Relaxed surfaces of Fe17Ni12 (I-43m)

Miller indices refer to the conventional cell with roughly a = 8.8 Å. A slab's termination, or an adsorbate's site, needn't be the most stable one. Unless it was free, the lattice is the bulk crystal's, which may come from another functional.

A (110) slab with O added as an adsorbate (34 Fe, 24 Ni and 1 O atoms, net moment 111.4 μB), relaxed in RPBE with the first 29 atoms held:
59
Lattice="7.6762 0 0 -2.5587 7.2371 0 0 0 25.4611" pbc="T T F"
Fe 5.877 5.084 5.921
Fe 2.834 7.235 5.921
Ni 4.018 3.572 6.147
Ni 2.029 4.979 6.147
Fe 6.349 2.38 6.331
Fe 0.127 6.78 6.331
Fe 1.72 2.432 6.37
Fe 0.262 0.371 6.7
Ni 4.012 1.472 7.06
Ni 0.05 4.274 7.06
Ni 4.007 5.666 7.224
Fe 5.356 3.567 8.321
Fe 1.578 6.239 8.321
Fe 6.015 0.722 8.354
Ni 2.077 0.899 8.373
Ni 0.155 2.258 8.373
Fe 2.566 3.629 8.431
Fe -1.325 5.911 8.354
Ni 4.034 1.592 9.518
Ni 0.157 4.334 9.518
Ni 4.029 5.698 9.542
Fe 0.236 0.334 10.115
Fe 6.343 2.492 10.334
Fe 0.235 6.81 10.334
Fe 1.659 2.346 10.575
Ni 4.027 3.617 10.702
Ni 2.068 5.003 10.702
Fe 5.349 0.147 10.878
Fe -1.645 5.092 10.878
Fe 3.475 1.471 12.083
Fe 0.229 3.767 12.084
Ni 7.18 1.381 12.262
Ni -1.089 7.23 12.258
Fe 4.218 5.964 12.397
Fe 5.35 3.186 12.629
Fe 1.226 6.106 12.635
Fe 2.798 3.957 12.819
Ni 1.477 2.085 13.401
Ni 5.264 0.713 13.451
Ni -1.081 5.204 13.45
Fe 0.03 0.025 14.517
Fe 3.749 2.33 14.621
Fe 6.705 2.626 14.641
Fe 0.945 4.322 14.611
Ni 4.626 4.504 14.609
Ni 2.711 5.868 14.618
Fe 0.261 7.192 14.641
Ni 1.439 2.064 15.716
Ni 5.17 0.678 15.882
Ni -1.085 5.071 15.882
Fe 2.843 3.973 16.515
Fe 4.334 6.059 16.535
Fe 5.269 3.16 16.639
Fe 1.195 6.053 16.708
Ni 7.151 1.365 16.814
Ni -1.108 7.196 16.774
Fe 3.321 1.452 17.032
Fe 0.26 3.601 17.11
O 1.662 4.62 17.89

A (110) slab (34 Fe and 24 Ni atoms, net moment 111.3 μB), relaxed in RPBE with the first 29 atoms held:
58
Lattice="7.6762 0 0 -2.5587 7.2371 0 0 0 25.4611" pbc="T T F"
Fe 5.877 5.084 5.921
Fe 2.834 7.235 5.921
Ni 4.018 3.572 6.147
Ni 2.029 4.979 6.147
Fe 6.349 2.38 6.331
Fe 0.127 6.78 6.331
Fe 1.72 2.432 6.37
Fe 0.262 0.371 6.7
Ni 4.012 1.472 7.06
Ni 0.05 4.274 7.06
Ni 4.007 5.666 7.224
Fe 5.356 3.567 8.321
Fe 1.578 6.239 8.321
Fe 6.015 0.722 8.354
Ni 2.077 0.899 8.373
Ni 0.155 2.258 8.373
Fe 2.566 3.629 8.431
Fe -1.325 5.911 8.354
Ni 4.034 1.592 9.518
Ni 0.157 4.334 9.518
Ni 4.029 5.698 9.542
Fe 0.236 0.334 10.115
Fe 6.343 2.492 10.334
Fe 0.235 6.81 10.334
Fe 1.659 2.346 10.575
Ni 4.027 3.617 10.702
Ni 2.068 5.003 10.702
Fe 5.349 0.147 10.878
Fe -1.645 5.092 10.878
Fe 3.473 1.474 12.083
Fe 0.233 3.766 12.083
Ni 7.184 1.384 12.259
Ni -1.09 7.234 12.259
Fe 4.215 5.961 12.387
Fe 5.352 3.195 12.626
Fe 1.228 6.111 12.626
Fe 2.795 3.952 12.845
Ni 5.275 0.716 13.445
Ni 1.471 2.08 13.418
Ni -1.083 5.211 13.445
Fe 0.009 0.012 14.526
Fe 3.794 2.292 14.606
Fe 6.695 2.62 14.637
Fe 0.897 4.34 14.605
Ni 4.637 4.517 14.589
Ni 2.714 5.877 14.588
Fe 0.239 7.185 14.637
Ni 1.445 2.043 15.732
Ni 5.167 0.652 15.903
Ni -1.107 5.089 15.903
Fe 2.817 3.983 16.26
Fe 5.243 3.158 16.629
Fe 1.229 5.995 16.629
Fe 4.275 6.044 16.589
Ni 7.146 1.356 16.814
Ni -1.102 7.19 16.814
Fe 3.315 1.464 17.036
Fe 0.276 3.613 17.037
